Relaxed structures from a DFT study of one Ni atom on free-standing graphene with a six-atom hole (one ring) whose 6 rim atoms are replaced by O

They can include metastable forms and reference structures, such as a clean host or a free molecule. Learned potentials proposed many of the starting structures, and made any amorphous part.

A slab (C60NiO6, net moment 2 μB), relaxed in r2SCAN+rVV10:
67
Lattice="14.7285 0 0 -7.3642 12.7552 0 0 0 14" pbc="T T F"
O 2.445 1.412 6.05
O 12.297 1.44 5.998
O -0.003 2.832 6.049
O 4.933 11.315 6.006
C 3.641 0.705 6.054
C 6.122 0.707 6.064
C 8.604 0.713 6.109
C 4.886 1.401 6.058
C 7.365 1.42 6.078
C 2.428 2.802 6.055
C 4.896 2.828 6.062
C 7.363 2.83 6.077
C 9.827 2.835 6.103
C 12.301 2.818 6.07
C -1.21 3.521 6.067
C 1.21 3.508 6.056
C 3.656 3.529 6.061
C 6.122 3.536 6.069
C 8.598 3.541 6.081
C 11.071 3.539 6.094
C -1.229 4.942 6.071
C 1.228 4.934 6.065
C 3.672 4.948 6.069
C 6.129 4.962 6.07
C 8.595 4.966 6.076
C 11.054 4.955 6.088
C -2.451 5.662 6.077
C 0.001 5.66 6.067
C 2.448 5.656 6.072
C 4.91 5.664 6.072
C 7.363 5.682 6.072
C 9.815 5.671 6.083
C -2.455 7.091 6.073
C -0.001 7.074 6.07
C 2.45 7.085 6.081
C 4.913 7.094 6.079
C 7.365 7.096 6.073
C 9.812 7.1 6.076
C -3.692 7.808 6.072
C -1.235 7.793 6.07
C 1.231 7.789 6.075
C 3.689 7.801 6.089
C 6.135 7.814 6.075
C 8.592 7.821 6.071
C -3.708 9.226 6.065
C -1.242 9.22 6.071
C 1.234 9.215 6.082
C 3.707 9.216 6.097
C 6.154 9.235 6.073
C 8.574 9.248 6.063
C -2.468 9.927 6.065
C -0.001 9.925 6.079
C 2.463 9.921 6.105
C 4.937 9.937 6.075
O 7.361 9.924 6.057
C -4.936 9.954 6.061
O -4.92 11.344 6.054
C 0.001 11.336 6.079
C -2.479 11.355 6.061
C -1.242 12.049 6.065
C 1.24 12.043 6.11
C -3.723 12.051 6.055
C 9.833 1.419 6.159
C 2.469 11.336 6.161
C 11.112 0.734 6.29
C 3.747 12.022 6.292
Ni 10.924 0.005 8.002

A slab (C60NiO6, net moment 1.5 μB), relaxed in r2SCAN+rVV10:
67
Lattice="14.7285 0 0 -7.3642 12.7552 0 0 0 14" pbc="T T F"
C 3.651 0.707 0.02
C 6.131 0.708 0.02
C 8.612 0.708 0.019
C 11.092 0.709 0.017
O 2.449 1.409 0.02
C 4.894 1.404 0.02
C 7.372 1.419 0.02
C 9.848 1.409 0.019
O 12.298 1.408 0.019
O 0.005 2.821 0.022
C 2.436 2.803 0.022
C 4.903 2.827 0.021
C 7.371 2.829 0.021
C 9.838 2.83 0.02
C 12.306 2.812 0.021
C -1.205 3.51 0.022
C 1.218 3.506 0.022
C 3.664 3.527 0.021
C 6.133 3.535 0.02
C 8.609 3.538 0.02
C 11.078 3.532 0.021
C -1.222 4.935 0.021
C 1.232 4.932 0.021
C 3.678 4.946 0.019
C 6.138 4.961 0.018
C 8.602 4.963 0.019
C 11.06 4.953 0.021
C -2.444 5.659 0.02
C 0.006 5.655 0.02
C 2.453 5.653 0.019
C 4.914 5.662 0.017
C 7.372 5.678 0.018
C 9.825 5.67 0.019
C -2.449 7.089 0.018
C 0.004 7.074 0.017
C 2.455 7.082 0.016
C 4.916 7.091 0.014
C 7.371 7.097 0.015
C 9.819 7.101 0.017
C -3.684 7.807 0.016
C -1.227 7.793 0.017
C 1.236 7.792 0.015
C 3.691 7.798 0.013
C 6.142 7.805 0.013
C 8.596 7.824 0.016
C -3.695 9.228 0.015
C -1.232 9.22 0.016
C 1.24 9.219 0.014
C 3.697 9.217 0.011
C 6.133 9.226 0.011
C 8.602 9.248 0.015
C -2.46 9.93 0.015
C 0.005 9.926 0.016
C 2.469 9.927 0.013
C 4.932 9.92 0.009
O 7.354 9.948 0.015
C -4.923 9.955 0.014
O -4.921 11.35 0.014
C 0.007 11.339 0.017
O 4.948 11.338 0.011
C -2.472 11.355 0.017
C 2.487 11.351 0.015
Ni 6.911 11.949 0.029
C -1.232 12.05 0.019
C 1.249 12.049 0.017
C -3.71 12.059 0.017
C 3.718 12.068 0.015

A slab (C60NiO6), relaxed in r2SCAN+rVV10:
67
Lattice="14.7285 0 0 -7.3642 12.7552 0 0 0 14" pbc="T T F"
C 3.657 0.703 0.019
C 6.133 0.707 0.019
C 8.608 0.708 0.02
C 11.065 0.696 0.02
O 2.456 1.411 0.019
C 4.897 1.404 0.019
C 7.372 1.42 0.019
C 9.842 1.411 0.02
O 12.3 1.391 0.02
O 0.013 2.814 0.019
C 2.447 2.803 0.019
C 4.911 2.829 0.019
C 7.376 2.831 0.019
C 9.841 2.831 0.019
C 12.319 2.819 0.019
C -1.194 3.509 0.019
C 1.234 3.507 0.019
C 3.674 3.531 0.019
C 6.139 3.539 0.019
C 8.613 3.54 0.019
C 11.083 3.527 0.019
C -1.211 4.935 0.019
C 1.243 4.933 0.019
C 11.069 4.949 0.019
C 3.689 4.951 0.019
C 6.146 4.965 0.019
C 8.609 4.964 0.019
C -2.434 5.655 0.019
C 0.016 5.654 0.019
C 2.464 5.658 0.019
C 4.925 5.67 0.019
C 7.379 5.683 0.019
C 9.833 5.667 0.019
C -2.439 7.085 0.019
C 0.014 7.073 0.019
C 2.468 7.088 0.019
C 4.93 7.101 0.019
C 7.38 7.101 0.019
C 9.829 7.098 0.019
C -3.675 7.804 0.019
C -1.218 7.79 0.019
C 1.246 7.791 0.019
C 3.705 7.808 0.02
C 6.154 7.819 0.019
C 8.608 7.823 0.019
C -3.69 9.225 0.019
C -1.225 9.217 0.019
C 1.249 9.216 0.02
C 3.718 9.229 0.02
C 6.169 9.248 0.019
C 8.599 9.249 0.019
C -2.453 9.927 0.019
C 0.012 9.924 0.02
C 2.478 9.925 0.02
C 4.957 9.937 0.02
O 7.378 9.943 0.019
C -4.917 9.952 0.019
O -4.908 11.345 0.019
C 0.007 11.336 0.02
C 2.477 11.346 0.02
C -2.467 11.352 0.019
O 4.936 11.366 0.02
C -1.23 12.049 0.019
C 1.244 12.048 0.02
C -3.707 12.052 0.019
C 3.701 12.061 0.02
Ni 6.45 12.753 0.02

A slab (C60NiO6), relaxed in r2SCAN+rVV10:
67
Lattice="14.7285 0 0 -7.3642 12.7552 0 0 0 14" pbc="T T F"
O 6.798 9.908 6.132
C 5.944 9.245 6.898
Ni 7.989 10.804 7
C 6.089 7.834 7.201
C 7.358 7.149 7.301
C 4.799 9.924 7.302
O 4.832 11.313 7.283
C 7.363 5.72 7.415
C 4.896 7.096 7.439
C 11.063 0.696 7.518
O 12.268 1.395 7.491
C 7.363 2.837 7.549
C 6.128 3.549 7.532
C 8.599 3.551 7.535
C 6.133 4.98 7.464
C 8.594 4.985 7.507
C 4.905 5.668 7.509
C 8.612 7.857 7.463
C 8.75 9.273 7.541
C 3.679 12.043 7.474
C 8.596 0.71 7.616
C 7.363 1.428 7.612
C 9.83 1.404 7.57
O 0.002 2.794 7.643
C 2.436 2.788 7.648
C 4.905 2.831 7.592
C 9.822 2.832 7.558
C 12.292 2.785 7.577
C -1.212 3.478 7.64
C 3.66 3.522 7.613
C 11.068 3.523 7.584
C 3.673 4.94 7.598
C 11.056 4.94 7.634
C 9.821 5.672 7.586
C 9.823 7.103 7.627
C 3.661 7.784 7.566
C 3.636 9.202 7.57
C 2.447 11.345 7.609
C 3.66 0.699 7.695
C 6.131 0.709 7.668
O 2.457 1.393 7.662
C 4.899 1.406 7.652
C 1.213 3.481 7.657
C -1.225 4.902 7.705
C 1.229 4.906 7.686
C -2.44 5.629 7.711
C 0.002 5.626 7.737
C 2.444 5.634 7.656
C 2.442 7.063 7.672
C 2.427 9.917 7.671
C 0.002 11.33 7.748
C -1.229 12.049 7.745
C 1.227 12.05 7.666
C 0.005 7.043 7.788
C -2.433 7.053 7.786
C -3.658 7.773 7.776
C -1.217 7.765 7.828
C 1.228 7.769 7.757
C -1.202 9.199 7.847
C 1.227 9.2 7.758
C -4.789 9.871 7.797
C 0.011 9.918 7.796
O -4.87 11.301 7.843
C -2.45 11.344 7.803
C -3.686 12.054 7.765
C -3.598 9.184 7.863
C -2.401 9.915 7.868

A slab (C60NiO6, net moment 2 μB), relaxed in r2SCAN+rVV10:
67
Lattice="14.7285 0 0 -7.3642 12.7552 0 0 0 14" pbc="T T F"
O 6.806 9.922 6.137
C 5.952 9.256 6.902
Ni 8.001 10.816 7.001
C 6.096 7.844 7.2
C 7.366 7.159 7.299
C 4.807 9.934 7.307
O 4.84 11.323 7.292
C 7.37 5.729 7.41
C 4.903 7.106 7.434
C 11.07 0.706 7.517
O 12.274 1.404 7.487
C 7.37 2.847 7.543
C 6.135 3.558 7.525
C 8.606 3.56 7.529
C 6.14 4.989 7.457
C 8.6 4.994 7.501
C 4.912 5.677 7.501
C 8.619 7.867 7.463
C 8.757 9.283 7.545
C 3.686 12.052 7.476
C 8.603 0.719 7.612
C 4.906 1.415 7.646
C 7.37 1.437 7.607
C 9.836 1.413 7.566
O 0.009 2.803 7.629
C 2.443 2.797 7.637
C 4.912 2.84 7.585
C 9.829 2.841 7.552
C 12.299 2.794 7.567
C -1.205 3.487 7.626
C 1.219 3.49 7.643
C 3.667 3.531 7.603
C 11.074 3.532 7.575
C 3.68 4.949 7.586
C 11.063 4.949 7.624
C 2.451 5.643 7.641
C 9.828 5.681 7.58
C 9.83 7.112 7.622
C 3.669 7.794 7.56
C 3.644 9.212 7.569
C 2.454 11.355 7.607
C 3.667 0.708 7.691
C 6.137 0.718 7.663
O 2.464 1.402 7.656
C -1.218 4.911 7.689
C 1.236 4.915 7.669
C -2.433 5.638 7.698
C 0.009 5.635 7.718
C 2.449 7.072 7.659
C 1.235 7.778 7.743
C 1.234 9.209 7.748
C 2.434 9.927 7.667
C 0.009 11.339 7.742
C -1.222 12.058 7.741
C 1.234 12.059 7.663
C -2.425 7.062 7.774
C 0.012 7.052 7.771
C -3.65 7.781 7.77
C -1.21 7.774 7.814
C -1.195 9.208 7.837
C -4.782 9.88 7.8
C 0.018 9.927 7.787
O -4.862 11.31 7.847
C -2.443 11.353 7.8
C -3.68 12.063 7.764
C -3.591 9.193 7.861
C -2.394 9.924 7.863

A slab (C60NiO6), relaxed in r2SCAN+rVV10:
67
Lattice="14.7285 0 0 -7.3642 12.7552 0 0 0 14" pbc="T T F"
C -3.603 9.186 6.139
C -2.406 9.917 6.139
C 0 7.045 6.236
C -2.437 7.055 6.229
C -3.662 7.775 6.231
C -1.222 7.768 6.191
C -1.207 9.201 6.168
C -4.794 9.872 6.198
C 0.006 9.92 6.219
O -4.874 11.303 6.152
C -2.455 11.346 6.202
C -3.691 12.056 6.236
C 3.655 0.702 6.31
C 6.125 0.712 6.34
O 2.452 1.395 6.346
C -1.23 4.904 6.316
C 1.224 4.909 6.336
C -2.445 5.631 6.305
C -0.003 5.628 6.287
C 2.436 7.065 6.347
C 1.223 7.771 6.264
C 1.222 9.202 6.259
C 2.422 9.92 6.34
C -0.003 11.332 6.263
C -1.234 12.051 6.263
C 1.222 12.052 6.343
C 8.59 0.712 6.393
C 4.894 1.408 6.356
C 7.358 1.43 6.396
C 9.824 1.406 6.438
O -0.003 2.796 6.375
C 2.431 2.79 6.366
C 4.9 2.833 6.418
C 12.287 2.787 6.436
C -1.217 3.48 6.378
C 1.207 3.483 6.361
C 3.655 3.524 6.401
C 11.062 3.525 6.428
C 3.668 4.942 6.418
C 11.051 4.942 6.379
C 2.439 5.636 6.365
C 9.816 5.674 6.421
C 9.818 7.105 6.377
C 3.656 7.787 6.446
C 3.631 9.205 6.437
C 2.441 11.348 6.399
C 11.058 0.699 6.488
O 12.262 1.397 6.517
C 7.358 2.84 6.459
C 9.817 2.835 6.451
C 6.122 3.551 6.477
C 8.594 3.553 6.473
C 6.128 4.982 6.545
C 8.588 4.987 6.5
C 4.9 5.671 6.502
C 8.607 7.86 6.535
C 8.745 9.275 6.452
C 3.673 12.045 6.529
C 7.358 5.722 6.59
C 4.891 7.099 6.569
C 7.354 7.152 6.7
C 4.795 9.927 6.697
O 4.827 11.316 6.713
C 6.085 7.838 6.801
Ni 7.991 10.81 6.995
C 5.941 9.25 7.098
O 6.797 9.916 7.861

A slab (C60NiO6), relaxed in r2SCAN+rVV10:
67
Lattice="14.7285 0 0 -7.3642 12.7552 0 0 0 14" pbc="T T F"
C 3.642 0.708 7.001
C 6.121 0.707 7.002
C 8.601 0.707 7.001
C 11.082 0.706 7
O 2.437 1.406 7.001
C 4.885 1.407 7.001
C 7.361 1.418 7.001
C 9.839 1.405 6.999
O 12.284 1.409 6.996
O 0 2.82 7
C 2.426 2.81 7.001
C 4.895 2.83 7.001
C 7.361 2.829 7
C 9.829 2.827 6.997
C 12.297 2.804 6.999
C -1.214 3.506 7
C 1.21 3.508 7.001
C 3.656 3.531 7.001
C 6.124 3.537 7
C 8.6 3.536 6.998
C 11.07 3.527 6.997
C -1.227 4.931 7
C 1.227 4.935 7
C 11.055 4.947 6.998
C 3.673 4.951 7
C 6.13 4.963 7
C 8.594 4.961 6.998
C -2.449 5.653 6.999
C 0 5.655 7
C 2.449 5.658 7.001
C 4.91 5.669 7
C 7.363 5.678 6.999
C 9.819 5.662 6.998
C -2.451 7.082 7
C 0.001 7.074 7.002
C 2.454 7.088 7.001
C 4.915 7.101 7
C 7.362 7.097 6.999
C 9.817 7.09 6.997
C -3.686 7.797 6.998
C -1.231 7.791 7.002
C 1.232 7.793 7.002
C 3.69 7.807 7.001
C 6.139 7.822 7
C 8.592 7.806 6.997
C -3.693 9.217 7
C -1.235 9.218 7.004
C 1.237 9.22 7.003
C 3.7 9.227 7.001
C 6.133 9.249 7
C 8.6 9.225 6.998
C -4.925 9.919 6.999
C -2.464 9.926 7.004
C 0 9.926 7.004
C 2.465 9.93 7.003
O 7.381 9.946 6.999
C 4.93 9.955 7
O -4.94 11.336 7.004
C -0.003 11.338 7.004
O 4.927 11.349 7
C -2.482 11.35 7.004
C 2.476 11.354 7.003
C -1.243 12.048 7.003
C 1.238 12.049 7.003
Ni 7.824 11.952 7.004
C -3.712 12.066 7.002
C 3.715 12.059 7.002

A slab (C60NiO6, net moment 1.5 μB), relaxed in r2SCAN+rVV10:
67
Lattice="14.7285 0 0 -7.3642 12.7552 0 0 0 14" pbc="T T F"
C 3.673 0.724 6.999
C 6.141 0.743 7.001
C 8.621 0.743 7.003
C 11.099 0.734 7.001
Ni 0.486 0.843 6.997
C 4.904 1.441 7
C 9.862 1.437 7.002
O 12.31 1.443 7
O 2.444 1.455 6.997
C 7.383 1.454 7.002
O 0.036 2.844 6.998
C 12.313 2.837 7
C 2.458 2.872 6.998
C 4.921 2.866 6.999
C 7.384 2.866 7.001
C 9.849 2.862 7.001
C -1.212 3.543 6.999
C 1.257 3.566 6.999
C 3.693 3.575 6.999
C 6.15 3.574 7
C 8.622 3.572 7
C 11.085 3.564 7
C -1.206 4.968 6.999
C 1.248 4.987 7
C 3.699 4.994 7
C 6.154 5.001 7
C 8.617 4.999 7
C 11.074 4.985 7
C -2.429 5.691 6.999
C 0.019 5.695 7
C 2.474 5.701 7
C 4.935 5.71 7
C 7.386 5.718 6.999
C 9.838 5.703 7
C -2.435 7.122 7
C 0.018 7.114 7.001
C 2.475 7.13 7.002
C 4.937 7.139 7
C 7.384 7.137 6.999
C 9.834 7.134 6.999
C -3.67 7.839 6.999
C -1.212 7.829 7.001
C 1.252 7.831 7.002
C 3.712 7.846 7.001
C 6.158 7.861 7
C 8.612 7.857 6.999
C -3.688 9.261 7
C -1.219 9.254 7.002
C 1.257 9.257 7.003
C 3.726 9.265 7.002
C 6.172 9.287 7
C 8.595 9.282 6.999
C -4.916 9.981 7
C -2.448 9.962 7.001
C 0.018 9.963 7.003
C 2.486 9.965 7.003
C 4.954 9.989 7.002
O 7.385 9.971 6.999
O -4.908 11.384 6.999
C -2.458 11.383 7.001
C 0.018 11.374 7.003
C 2.496 11.388 7.003
O 4.94 11.383 7.002
C -3.701 12.083 7
C -1.222 12.084 7.002
C 1.259 12.084 7.003
C 3.738 12.086 7.003
